BeTl2SiTe4 (Fmm2)

BeTl2SiTe4 was derived from BeTl2GeTe4 (I-42m; itself a constructed crystal) by rearranging the Be and Ge atoms into a pattern of space group Fmm2, then replacing Ge by Si.

The geometry is from r2SCAN (VASP, 500 eV cutoff) under symmetry constraints. Single-point runs followed with the hybrid HSE06 (VASP). Values from PBEsol (GPAW) follow a separate relaxation.

Computing times, on virtual CPUs of a shared Intel Xeon server
Method | k-points | One run
r2SCAN (VASP) | 4×4×4 | not given
PBEsol (GPAW) | 4×4×4 | 7.5 min on 8 CPUs
HSE06 (VASP) | 2×2×2 | not given
One run is the wall time to compute the 24-atom cell from scratch, at fixed geometry with those k-points, plus any analysis of its bands, orbitals and charges, which differs between methods.

Spin-orbit coupling is left out of the properties listed below, though the crystal holds Te and Tl.

The crystal is orthorhombic, Fmm2 (No. 42), with a = 12.069 Å, b = 12.107 Å, c = 19.759 Å. Its sites are Be 4a (0, 0, 0.9941), 4a (0, 0, 0.3317), 4a (0, 0, 0.8406); Si 4a (0, 0, 0.6724), 4a (0, 0, 0.1642), 4a (0, 0, 0.4961); Te 8c (0, 0.3422, 0.2539), 8c (0, 0.1570, 0.0799), 8c (0, 0.1584, 0.4145), 8d (0.3387, 0, 0.4172), 8d (0.1576, 0, 0.2495), 8d (0.3418, 0, 0.0837); Tl 8b (1/4, 1/4, 0.4985), 8b (1/4, 1/4, 0.3349), 8b (1/4, 1/4, 0.1682). Be has 4 Te at 2.47 to 2.57 Å; Si has 4 Te at 2.50 to 2.59 Å.

At 0 K, the machine-learned potential PET-OMat-S finds a vibration that is very soft or unstable.

Property | r2SCAN | HSE06 | PBEsol
Band gap (eV) | 0.40 | 0.56 | 0.00
Formation energy (eV/atom) | −0.288 | n/a | −0.186
Volume per atom (Å³) | 30.07 | n/a | 27.82
Harmonic-mean electron mass (m_e) | 0.427 | n/a | n/a
Harmonic-mean hole mass (m_e) | 0.53 | n/a | n/a

In r2SCAN the gap is indirect; the valence edge is mainly Te p; the conduction edge is mainly Tl p.